Relaxed structures: Pmn21 WTe2(001) on Pnma LaYO3(001)

5 cells of WTe2(001) on 2 of LaYO3(001), with [010] along [100]; the film is strained by −2.9% and −3.3% in the plane and +3.8% along its normal. The learned potential PET-MAD placed the film on the substrate, for up to three pairs of terminations. DFT then relaxed up to 6 Å on each side of the interface, with the rest of the substrate held and the rest of the film rigid, and the same atoms of each slab alone.

The interface (28 La, 84 O, 40 Te, 20 W and 28 Y atoms), relaxed in r2SCAN+rVV10:
200
Lattice="6.0746 0 0 0 16.9742 0 0 0 48" pbc="T T F"
O 2.26 0.183 7.429
O 2.263 4.059 7.432
O 2.26 8.67 7.429
O 2.263 12.546 7.432
O 0.551 6.366 7.841
O 0.551 14.853 7.841
La 2.94 6.367 7.956
La 2.94 14.854 7.956
La 3.257 2.121 8.136
La 3.257 10.608 8.136
Y 0.226 4.265 8.291
Y 0.224 8.466 8.291
Y 0.226 12.752 8.291
Y 0.224 16.953 8.291
O 5.654 2.121 8.433
O 5.654 10.609 8.433
O 4.309 4.893 9.329
O 4.305 7.842 9.322
O 4.309 13.38 9.329
O 4.305 16.329 9.322
O 1.014 4.527 10.249
O 1.011 8.207 10.249
O 1.014 13.014 10.249
O 1.011 16.694 10.249
O 2.721 2.122 10.375
O 2.721 10.609 10.375
La 5.748 6.364 11.01
La 5.748 14.851 11.01
Y 3.072 4.263 11.106
Y 3.071 8.466 11.107
Y 3.072 12.751 11.106
Y 3.071 16.953 11.107
La 0.363 2.122 11.285
La 0.363 10.609 11.285
O 3.391 6.366 11.89
O 3.391 14.853 11.89
O 4.896 0.587 12.264
O 4.896 3.657 12.264
O 4.896 9.074 12.264
O 4.896 12.144 12.264
O 1.859 0.587 12.945
O 1.859 3.657 12.945
O 1.859 9.074 12.945
O 1.859 12.144 12.945
O 0.364 6.365 13.308
O 0.364 14.852 13.308
La 3.339 2.122 13.979
La 3.339 10.609 13.979
Y 0 0 14.072
Y 0 4.244 14.072
Y 0 8.487 14.072
Y 0 12.731 14.072
La 2.735 6.365 14.165
La 2.735 14.852 14.165
O 5.711 2.122 14.835
O 5.711 10.609 14.835
O 4.215 4.83 15.198
O 4.215 7.901 15.198
O 4.215 13.317 15.198
O 4.215 16.388 15.198
O 1.178 4.83 15.879
O 1.178 7.901 15.879
O 1.178 13.317 15.879
O 1.178 16.388 15.879
O 2.674 2.122 16.242
O 2.674 10.609 16.242
La 5.772 6.365 16.912
La 5.772 14.852 16.912
Y 3.037 0 17.005
Y 3.037 4.244 17.005
Y 3.037 8.487 17.005
Y 3.037 12.731 17.005
La 0.302 2.122 17.099
La 0.302 10.609 17.099
O 3.401 6.365 17.769
O 3.401 14.852 17.769
O 4.896 0.587 18.132
O 4.896 3.657 18.132
O 4.896 9.074 18.132
O 4.896 12.144 18.132
O 1.859 0.587 18.813
O 1.859 3.657 18.813
O 1.859 9.074 18.813
O 1.859 12.144 18.813
O 0.364 6.365 19.176
O 0.364 14.852 19.176
La 3.339 2.122 19.846
La 3.339 10.609 19.846
Y 0 0 19.939
Y 0 4.244 19.939
Y 0 8.487 19.939
Y 0 12.731 19.939
La 2.735 6.365 20.032
La 2.735 14.852 20.032
O 5.711 2.122 20.703
O 5.711 10.609 20.703
O 4.215 4.83 21.066
O 4.215 7.901 21.066
O 4.215 13.317 21.066
O 4.215 16.388 21.066
O 1.245 4.859 21.7
O 1.254 7.871 21.704
O 1.254 13.347 21.704
O 1.245 16.361 21.701
O 2.697 2.123 22.16
O 2.699 10.609 22.178
La 5.753 6.363 22.718
La 5.757 14.856 22.721
Y 3.029 0.006 22.882
Y 3.027 4.24 22.882
Y 3.032 8.492 22.896
Y 3.034 12.726 22.897
La 0.339 2.122 22.98
La 0.329 10.61 22.992
O 5.102 0.271 23.704
O 5.101 3.975 23.701
O 3.364 6.364 23.675
O 5.138 8.699 23.67
O 5.141 12.521 23.673
O 3.364 14.855 23.675
O 1.824 0.609 24.727
O 1.823 3.64 24.729
O 1.836 9.105 24.773
O 1.837 12.11 24.772
O 0.397 6.362 25.32
O 0.401 14.859 25.313
Y 5.89 0.009 25.648
Y 5.886 4.239 25.646
Y 5.872 8.481 25.639
Y 5.877 12.738 25.641
O 5.388 10.608 25.849
La 2.807 6.351 25.878
La 2.813 14.873 25.877
O 5.497 2.126 26.011
La 3.148 2.125 26.056
La 3.109 10.607 26.141
O 3.905 4.465 26.627
O 3.925 8.216 26.637
O 3.933 13.008 26.63
O 3.911 16.761 26.622
Te 6.066 0.505 29.012
Te 6.069 3.963 29.007
Te 6.051 7.383 29.035
Te 6.069 10.741 29.097
Te 6.049 14.081 29.056
Te 3.036 2.236 29.61
Te 3.029 5.682 29.604
Te 3.029 15.772 29.623
Te 3.03 9.079 29.68
Te 3.03 12.391 29.696
W 5.452 2.236 30.978
W 5.441 5.663 31.005
W 5.439 15.805 31.03
W 5.427 9.03 31.084
W 5.426 12.428 31.104
W 1.547 0.516 31.221
W 1.55 3.964 31.209
W 1.536 7.356 31.26
W 1.514 10.731 31.346
W 1.533 14.105 31.287
Te 3.942 0.553 32.62
Te 3.943 3.936 32.605
Te 3.931 7.317 32.663
Te 3.932 10.725 32.719
Te 3.928 14.142 32.685
Te 0.933 2.246 33.207
Te 0.923 5.627 33.242
Te 0.921 9.006 33.319
Te 0.925 12.443 33.335
Te 0.926 15.837 33.264
Te 3.953 2.246 36.413
Te 3.953 5.64 36.413
Te 3.953 9.035 36.413
Te 3.953 12.43 36.413
Te 3.953 15.825 36.413
Te 0.906 0.545 36.995
Te 0.906 3.94 36.995
Te 0.906 7.335 36.995
Te 0.906 10.729 36.995
Te 0.906 14.124 36.995
W 4.585 0.55 38.429
W 4.585 3.945 38.429
W 4.585 7.34 38.429
W 4.585 10.735 38.429
W 4.585 14.129 38.429
W 2.397 2.247 38.635
W 2.397 5.641 38.635
W 2.397 9.036 38.635
W 2.397 12.431 38.635
W 2.397 15.826 38.635
Te 0.007 2.249 40.073
Te 0.007 5.644 40.073
Te 0.007 9.039 40.073
Te 0.007 12.434 40.073
Te 0.007 15.829 40.073
Te 3.026 0.548 40.648
Te 3.026 3.943 40.648
Te 3.026 7.338 40.648
Te 3.026 10.733 40.648
Te 3.026 14.128 40.648

The strained slab of Pmn21 WTe2(001) alone (40 Te and 20 W atoms), relaxed in r2SCAN+rVV10:
60
Lattice="6.0746 0 0 0 16.9742 0 0 0 25.6" pbc="T T F"
Te 0.03 0.573 6.994
Te 0.03 3.968 6.994
Te 0.029 7.363 6.994
Te 0.029 10.758 6.994
Te 0.029 14.153 6.994
Te 3.11 2.27 7.591
Te 3.11 5.665 7.591
Te 3.11 9.06 7.591
Te 3.11 12.455 7.59
Te 3.11 15.85 7.591
W 5.502 2.27 9.002
W 5.502 5.665 9.002
W 5.502 9.06 9.002
W 5.502 12.454 9.002
W 5.502 15.85 9.002
W 1.605 0.574 9.208
W 1.605 3.967 9.208
W 1.605 7.363 9.208
W 1.605 10.758 9.208
W 1.605 14.151 9.208
Te 3.998 0.573 10.616
Te 3.998 3.967 10.616
Te 3.998 7.362 10.616
Te 3.998 10.757 10.616
Te 3.998 14.152 10.616
Te 0.991 2.27 11.22
Te 0.992 5.665 11.22
Te 0.992 9.06 11.219
Te 0.991 12.454 11.22
Te 0.992 15.849 11.219
Te 3.45 2.27 14.381
Te 3.45 5.665 14.381
Te 3.45 9.06 14.381
Te 3.45 12.455 14.381
Te 3.45 15.85 14.381
Te 0.404 0.57 14.962
Te 0.404 3.964 14.962
Te 0.404 7.359 14.962
Te 0.404 10.754 14.962
Te 0.404 14.149 14.962
W 4.082 0.575 16.397
W 4.082 3.97 16.397
W 4.082 7.364 16.397
W 4.082 10.759 16.397
W 4.082 14.154 16.397
W 1.895 2.271 16.603
W 1.895 5.666 16.603
W 1.895 9.061 16.603
W 1.895 12.456 16.603
W 1.895 15.851 16.603
Te 5.579 2.274 18.041
Te 5.579 5.669 18.041
Te 5.579 9.064 18.041
Te 5.579 12.459 18.041
Te 5.579 15.853 18.041
Te 2.524 0.573 18.615
Te 2.524 3.968 18.615
Te 2.524 7.363 18.615
Te 2.524 10.758 18.615
Te 2.524 14.152 18.615
